Relaxed structures from a DFT study of the reaction CH3* → CH2* + H* on Al-terminated RuAl(100) precovered with 5.6 CH3 per nm²

They can include metastable forms and reference structures, such as a clean host or a free molecule. Learned potentials proposed many of the starting structures, and made any amorphous part.

A slab (Al48C6H18Ru36), relaxed in rev-vdW-DF2 with the first 48 atoms held:
108
Lattice="10.7907 0 0 -4.1503 9.9606 0 0 0 25" pbc="T T F"
Al 0 0 6
Al 4.15 0.83 6
Al 8.3 1.66 6
Al 1.66 2.49 6
Al 5.81 3.32 6
Al -0.83 4.15 6
Al 3.32 4.98 6
Al 7.471 5.81 6
Al 0.83 6.64 6
Al 4.98 7.471 6
Al -1.66 8.3 6
Al 2.49 9.131 6
Ru 2.075 0.415 7.496
Ru 6.225 1.245 7.496
Ru -0.415 2.075 7.496
Ru 3.735 2.905 7.496
Ru 7.886 3.735 7.496
Ru 1.245 4.565 7.496
Ru 5.395 5.395 7.496
Ru -1.245 6.225 7.496
Ru 2.905 7.056 7.496
Ru 7.055 7.886 7.496
Ru 0.415 8.716 7.496
Ru 4.565 9.546 7.496
Al 0 0 8.993
Al 4.15 0.83 8.993
Al 8.3 1.66 8.993
Al 1.66 2.49 8.993
Al 5.81 3.32 8.993
Al -0.83 4.15 8.993
Al 3.32 4.98 8.993
Al 7.471 5.81 8.993
Al 0.83 6.64 8.993
Al 4.98 7.471 8.993
Al -1.66 8.3 8.993
Al 2.49 9.131 8.993
Ru 2.075 0.415 10.489
Ru 6.225 1.245 10.489
Ru -0.415 2.075 10.489
Ru 3.735 2.905 10.489
Ru 7.886 3.735 10.489
Ru 1.245 4.565 10.489
Ru 5.395 5.395 10.489
Ru -1.245 6.225 10.489
Ru 2.905 7.056 10.489
Ru 7.055 7.886 10.489
Ru 0.415 8.716 10.489
Ru 4.565 9.546 10.489
Al 0 0 11.992
Al 4.14 0.839 11.99
Al 8.281 1.673 11.98
Al 1.66 2.49 11.97
Al 5.83 3.307 11.98
Al -0.82 4.142 11.99
Al 3.32 4.98 11.992
Al 7.459 5.817 11.99
Al 0.811 6.653 11.978
Al 4.98 7.47 11.97
Al -1.642 8.288 11.978
Al 2.502 9.124 11.99
Ru 2.068 0.401 13.508
Ru 6.188 1.188 13.546
Ru -0.427 2.062 13.511
Ru 3.747 2.918 13.511
Ru 7.923 3.792 13.546
Ru 1.252 4.579 13.508
Ru 5.388 5.38 13.511
Ru -1.282 6.169 13.54
Ru 2.895 7.043 13.508
Ru 7.065 7.898 13.508
Ru 0.452 8.772 13.54
Ru 4.573 9.561 13.511
Al 1.66 2.49 14.73
Al 4.98 7.471 14.732
Al 8.272 1.679 14.758
Al 5.839 3.301 14.759
Al 0.801 6.66 14.751
Al -1.631 8.281 14.751
Al 4.096 0.864 15.093
Al -0.776 4.117 15.093
Al 3.315 4.983 15.08
Al 7.419 5.848 15.092
Al 2.542 9.093 15.092
Al -4.145 9.959 15.08
C 3.943 0.935 17.086
C -0.622 4.044 17.086
C 3.299 4.992 17.078
C 7.293 5.96 17.086
C 2.668 8.978 17.085
C -4.128 9.954 17.078
H 3.028 1.466 17.401
H 0.297 3.518 17.4
H 6.443 6.591 17.401
H 3.518 8.348 17.4
H 0.192 1.002 17.491
H 3.208 3.974 17.494
H -0.58 5.05 17.536
H 4.226 5.423 17.495
H 2.459 5.582 17.484
H -2.593 6.403 17.535
H 1.763 8.534 17.534
H -3.337 9.302 17.486
H 5.705 9.597 17.496
H -0.256 9.889 17.535
H 6.955 0.005 17.558
H 4.795 1.452 17.558
H 9.32 3.519 17.557
H 7.155 4.973 17.557
